Relaxed crystal structures

Ti4CN3 (Pm-3m), relaxed in LDA:
{"group": "Pm-3m", "cell": {"a": 4.192}, "sites": [["Ti", "1a", 0, 0, 0], ["Ti", "3c", 0, 0.5, 0.5], ["C", "1b", 0.5, 0.5, 0.5], ["N", "3d", 0.5, 0, 0]]}
